Relaxed surfaces of Sr3Ni6As4P2 (Immm)

Miller indices refer to the conventional cell with roughly a = 4.0 Å, b = 10.5 Å, c = 12.3 Å. A slab's termination, or an adsorbate's site, needn't be the most stable one. Unless it was free, the lattice is the bulk crystal's, which may come from another functional.

A (011) slab (4 As, 6 Ni, 2 P and 3 Sr atoms), relaxed in RPBE:
15
Lattice="4.0971 0 0 2.0486 8.2207 0 0 0 22.0971" pbc="T T F"
Ni 4.097 2.755 8.049
P 4.097 4.947 8.136
As 2.049 1.72 8.225
Sr 2.049 7.349 8.311
Ni 2.049 4.14 8.855
Ni 4.097 5.509 10.277
As 4.097 7.864 10.832
Sr 4.097 2.247 11.049
As 2.049 4.852 11.265
Ni 2.049 7.206 11.82
Ni 2.049 0.355 13.242
Sr 4.097 5.366 13.786
As 2.049 2.774 13.872
Ni 4.097 1.739 14.048
P 2.049 7.768 13.961

A (011) slab with N added as an adsorbate (8 As, 1 N, 12 Ni, 4 P and 6 Sr atoms), relaxed in RPBE with the first 16 atoms held:
31
Lattice="8.1943 0 0 2.0486 8.2207 0 0 0 22.0971" pbc="T T F"
Ni 4.097 2.755 6.799
Ni 8.194 2.755 6.799
P 4.097 4.947 6.886
P 8.194 4.947 6.886
As 2.049 1.72 6.975
As 6.146 1.72 6.975
Sr 2.049 7.349 7.061
Sr 6.146 7.349 7.061
Ni 2.049 4.14 7.605
Ni 6.146 4.14 7.605
Ni 4.097 5.509 9.027
Ni 8.194 5.509 9.027
As 4.097 7.864 9.582
As 8.194 7.864 9.582
Sr 4.097 2.247 9.799
Sr 8.194 2.247 9.799
As 6.144 4.802 10.027
As 2.048 4.867 9.989
Ni 6.149 7.132 10.541
Ni 2.047 7.244 10.536
Ni 2.056 0.345 11.932
Ni 6.145 0.357 11.936
As 2.052 2.688 12.602
P 6.151 7.765 12.639
As 6.145 2.737 12.662
Sr 4.036 5.317 12.704
Sr 8.253 5.304 12.725
P 2.049 7.758 12.687
Ni 4.105 1.697 12.835
Ni 8.188 1.691 12.804
N 2.043 6.494 13.661
